Relaxed structures: I-42d ZnGeAs2(110) on Cc Cu2GeSe3(010)

1 cell of ZnGeAs2(110) on 1 of Cu2GeSe3(010), with [1-1-1] along [100]; the film is strained by −1.0% and −1.9% in the plane and +0.9% along its normal. The learned potential PET-MAD placed the film on the substrate, for up to three pairs of terminations. DFT then relaxed up to 6 Å on each side of the interface, with the rest of the substrate held and the rest of the film rigid, and the same atoms of each slab alone.

The interface (24 As, 16 Cu, 20 Ge, 24 Se and 12 Zn atoms), relaxed in r2SCAN+rVV10:
96
Lattice="6.7544 0 0 2.2289 6.4211 0 0 0 60.48" pbc="T T F"
Se 4.342 0.842 7.044
Se 2.066 3.983 7.139
Ge 4.053 3.005 7.809
Cu 8.474 6.187 7.936
Cu 3.401 0.118 9.138
Cu 7.79 3.293 9.215
Se 5.524 4.112 9.246
Se 1.08 0.874 9.283
Ge 6.646 0.155 11.184
Se 4.372 0.816 11.224
Cu 4.47 3.204 11.21
Se 2.186 4.075 11.208
Cu 3.364 0 13.221
Se 1.094 0.86 13.213
Ge 7.739 3.352 13.238
Se 5.472 4.036 13.211
Cu 6.667 0.034 15.127
Se 4.432 0.865 15.167
Cu 4.404 3.244 15.195
Se 2.169 4.075 15.155
Ge 3.247 0.141 17.084
Se 0.981 0.826 17.111
Cu 7.855 3.211 17.101
Se 5.585 4.07 17.109
Cu 6.741 0 19.112
Se 4.471 0.86 19.104
Ge 4.362 3.352 19.129
Se 2.095 4.036 19.103
Cu 3.29 0.034 21.019
Se 5.546 4.075 21.046
Se 1.054 0.865 21.059
Cu 7.782 3.244 21.086
Ge 6.624 0.141 22.976
Se 4.358 0.826 23.002
Cu 4.478 3.211 22.992
Se 2.208 4.07 23.001
Cu 3.356 0.013 25.004
Se 1.089 0.86 25.014
Ge 7.732 3.359 25.021
Se 5.477 4.053 24.961
Cu 6.651 0.018 26.94
Se 4.426 0.88 26.946
Cu 4.408 3.25 26.914
Se 2.178 4.052 26.941
Se 5.538 4.075 28.838
Ge 3.438 0.035 28.92
Se 1.092 0.87 28.87
Cu 7.801 3.302 28.912
As 2.208 4.052 30.797
Ge 6.758 0.043 30.927
As 4.519 0.941 30.897
Zn 4.514 3.368 30.932
Zn 3.434 0.11 32.914
As 1.157 0.908 32.885
Ge 1.178 3.331 32.874
As 5.653 4.119 32.922
Zn 0.064 0.111 34.916
As 4.539 0.907 34.923
Ge 4.54 3.323 34.921
As 2.267 4.115 34.902
Ge 3.432 0.108 36.931
As 1.161 0.916 36.936
Zn 1.171 3.331 36.923
As 5.647 4.112 36.926
Ge 0.054 0.108 38.943
As 4.539 0.913 38.939
As 2.269 4.112 38.948
Zn 4.547 3.326 38.952
Zn 3.433 0.12 40.956
As 1.155 0.901 40.959
Ge 1.169 3.318 40.964
As 5.653 4.126 40.969
Zn 0.055 0.116 42.985
As 4.532 0.901 42.981
Ge 4.545 3.318 42.976
As 2.276 4.123 42.972
Ge 3.432 0.108 44.997
As 1.161 0.916 45.002
Zn 1.171 3.331 44.989
As 5.647 4.112 44.992
Ge 0.054 0.108 47.009
As 4.539 0.913 47.005
Zn 4.547 3.326 47.018
As 2.269 4.112 47.014
Zn 3.432 0.097 49.001
Ge 1.158 3.329 49.018
As 5.628 4.102 49.031
As 1.151 0.903 49.05
As 4.566 0.854 51.037
As 2.274 4.136 51.011
Ge 4.535 3.277 51.069
Zn 0.144 0.15 51.196
Zn 7.642 3.046 52.637
Ge 5.232 6.358 52.619
As 5.459 4.034 53.19
As 1.02 0.794 53.439

The strained slab of I-42d ZnGeAs2(110) alone (24 As, 12 Ge and 12 Zn atoms), relaxed in r2SCAN+rVV10:
48
Lattice="6.7544 0 0 2.2289 6.4211 0 0 0 36" pbc="T T F"
As 4.39 0.784 6.515
As 2.062 4.026 6.793
Zn 4.23 3.025 7.348
Ge 8.606 6.363 7.351
Zn 3.537 0.135 8.778
As 1.195 0.849 8.924
Ge 1.138 3.274 8.909
As 5.631 4.126 8.957
As 4.519 0.902 10.92
As 2.239 4.091 10.931
Zn 0.048 0.085 10.966
Ge 4.523 3.324 10.96
Ge 3.425 0.099 12.961
As 1.154 0.907 12.965
Zn 1.163 3.323 12.953
As 5.639 4.104 12.956
Ge 0.046 0.1 14.973
As 4.531 0.905 14.969
Zn 4.539 3.318 14.982
As 2.262 4.103 14.978
Zn 3.426 0.112 16.986
As 1.147 0.893 16.989
Ge 1.162 3.31 16.994
As 5.646 4.118 16.998
Zn 0.048 0.107 19.015
As 4.524 0.893 19.011
Ge 4.538 3.31 19.006
As 2.269 4.115 19.002
Ge 3.425 0.099 21.027
As 1.154 0.907 21.031
Zn 1.163 3.323 21.019
As 5.639 4.104 21.022
Ge 0.046 0.1 23.039
As 4.531 0.905 23.035
Zn 4.539 3.318 23.048
As 2.262 4.103 23.044
Zn 3.425 0.089 25.031
Ge 7.905 3.321 25.047
As 1.143 0.895 25.08
As 5.62 4.094 25.06
As 2.266 4.128 27.041
As 4.558 0.846 27.066
Ge 4.527 3.269 27.099
Zn 0.137 0.141 27.225
Ge 5.225 6.35 28.649
Zn 7.634 3.037 28.667
As 5.452 4.026 29.22
As 1.012 0.786 29.469
